Relaxed surfaces of W2ReGa (P4/nmm)

Miller indices refer to the conventional cell with roughly a = 3.1 Å, c = 12.2 Å. A slab's termination, or an adsorbate's site, needn't be the most stable one. Unless it was free, the lattice is the bulk crystal's, which may come from another functional.

A (001) slab (2 Ga, 2 Re and 4 W atoms), relaxed in r2SCAN:
8
Lattice="3.1687 0 0 0 3.1687 0 0 0 25.3747" pbc="T T F"
Ga 2.377 2.377 7.413
Re 0.792 0.792 8.8
W 2.377 2.377 10.296
W 0.792 0.792 11.927
W 2.377 2.377 13.448
W 0.792 0.792 15.079
Re 2.377 2.377 16.575
Ga 0.792 0.792 17.962
